Relaxed structures: Ag(001) on Zr-ended Zr2SnC(0001) (211 MAX structure)

The metal film is strained to fit the substrate, and the learned potential PET-MAD placed it. DFT then relaxed the substrate's upper half and the film's two nearest planes, with the rest of the film rigid.

The substrate's slab alone (10 C, 10 Sn and 20 Zr atoms), relaxed in r2SCAN+rVV10:
40
Lattice="-5.0483 2.9146 0 -1.6828 -8.7439 0 0 0 32.1006" pbc="T T F"
Sn -5.049 -6.799 5.5
Sn -1.683 -6.799 5.5
Sn -3.366 -3.885 5.5
Sn -5.049 -0.97 5.5
Sn -1.683 -0.97 5.5
Zr -5.048 -4.858 8.073
Zr -1.683 -4.858 8.073
Zr -3.365 -1.943 8.073
Zr -5.048 0.971 8.073
Zr -1.683 0.971 8.073
C -3.366 -5.829 9.316
C -5.048 -2.914 9.316
C -1.683 -2.914 9.316
C -3.366 0 9.316
C 0 0 9.316
Zr -1.683 -6.801 10.563
Zr -3.366 -3.886 10.563
Zr -5.048 -0.971 10.563
Zr -1.683 -0.971 10.563
Zr -3.366 1.943 10.563
Sn -5.048 -4.858 12.969
Sn -1.683 -4.858 12.969
Sn -3.366 -1.943 12.969
Sn -5.048 0.972 12.969
Sn -1.683 0.972 12.969
Zr -1.684 -6.805 15.391
Zr -3.367 -3.89 15.391
Zr -5.05 -0.976 15.391
Zr -1.684 -0.976 15.391
Zr -3.367 1.939 15.391
C -3.367 -5.834 16.645
C -5.05 -2.919 16.645
C -1.684 -2.919 16.645
C -3.367 -0.004 16.645
C -0.002 -0.004 16.645
Zr -5.05 -4.862 17.868
Zr -1.684 -4.862 17.868
Zr -3.367 -1.947 17.868
Zr -5.05 0.967 17.868
Zr -1.684 0.967 17.868

The strained film alone (24 Ag atoms), relaxed in r2SCAN+rVV10:
24
Lattice="-5.0483 2.9146 0 -1.6828 -8.7439 0 0 0 32.1006" pbc="T T F"
Ag -2.184 -5.618 20.08
Ag -4.709 -4.161 20.08
Ag -0.782 -3.189 20.08
Ag -3.306 -1.732 20.08
Ag -1.904 0.697 20.08
Ag -4.428 2.154 20.08
Ag -1.623 -7.562 22.133
Ag -4.147 -6.105 22.133
Ag -2.745 -3.676 22.133
Ag -5.269 -2.219 22.133
Ag -1.343 -1.247 22.133
Ag -3.867 0.21 22.133
Ag -2.184 -5.619 24.232
Ag -4.708 -4.162 24.232
Ag -0.781 -3.19 24.232
Ag -3.306 -1.733 24.232
Ag -1.903 0.696 24.232
Ag -4.427 2.153 24.232
Ag -1.623 -7.562 26.27
Ag -4.147 -6.105 26.27
Ag -2.745 -3.676 26.27
Ag -5.269 -2.219 26.27
Ag -1.342 -1.247 26.27
Ag -3.866 0.21 26.27
